Relaxed surfaces of InO2FH2 (P21)

Miller indices refer to the conventional cell with roughly a = 5.5 Å, b = 3.3 Å, c = 13.3 Å, beta = 91.2°. A slab's termination, or an adsorbate's site, needn't be the most stable one. Unless it was free, the lattice is the bulk crystal's, which may come from another functional.

A (001) slab (4 F, 8 H, 4 In and 8 O atoms), relaxed in r2SCAN+rVV10:
24
Lattice="3.3322 0 0 0 5.3637 0 0 0 25.7837" pbc="T T F"
F 0.036 3.2 7.254
F 1.694 0.677 7.457
In 1.705 2.504 8.31
H 1.683 5.072 8.484
O 1.688 4.451 9.308
O 0.043 1.788 9.607
H 0.009 2.387 10.458
In 0.045 5.193 10.617
O 3.247 3.315 11.61
O 1.712 0.563 11.737
H 2.319 3.23 11.881
H 1.759 0.195 12.642
H 0.093 2.212 13.142
H 0.653 4.541 13.903
O 0.046 1.844 14.047
O 1.581 4.456 14.174
In 1.711 2.577 15.167
H 1.675 0.02 15.326
O 1.709 0.618 16.176
O 0.022 3.32 16.475
H 0.017 2.698 17.3
In 0.039 5.267 17.474
F 0.028 1.73 18.327
F 1.703 4.571 18.53

A (001) slab (8 F, 16 H, 8 In and 16 O atoms), relaxed in r2SCAN+rVV10 with the first 26 atoms held:
48
Lattice="3.3322 0 0 0 5.3637 0 0 0 39.2832" pbc="T T F"
H 1.725 5.237 12.557
H 0.059 2.533 13.226
H 0.639 5.263 14.134
O 0.026 2.386 14.197
O 1.563 5.016 14.258
In 1.691 3.152 15.247
H 1.731 0.609 15.467
O 1.728 1.186 16.3
O 0.011 3.902 16.559
H 0.012 3.277 17.369
In 0.053 0.47 17.59
F 0.05 2.302 18.396
F 1.715 5.098 18.614
F 0.049 0.266 20.669
F 1.716 3.062 20.887
In 1.719 4.894 21.693
H 1.678 2.087 21.914
O 1.677 1.462 22.724
O 0.062 4.178 22.983
H 0.065 4.755 23.816
In 0.025 2.212 24.036
O 3.229 0.348 25.025
H 2.305 0.1 25.149
O 1.692 2.977 25.086
H 1.725 2.831 26.057
H 0.059 0.126 26.726
F 0.05 2.656 7.124
F 1.712 0.124 7.345
In 1.72 1.959 8.179
H 1.671 4.523 8.383
O 1.672 3.897 9.203
O 0.062 1.238 9.472
H 0.06 1.823 10.315
In 0.019 4.644 10.518
O 3.219 2.767 11.51
O 1.687 0.05 11.586
H 2.29 2.52 11.64
H 0.624 2.844 27.643
O 0.021 5.313 27.697
O 1.553 2.596 27.774
In 1.685 0.72 28.766
H 1.726 3.541 28.968
O 1.728 4.125 29.811
O 0.006 1.467 30.08
H 0.005 0.841 30.9
In 0.054 3.405 31.104
F 0.046 5.24 31.939
F 1.716 2.708 32.159
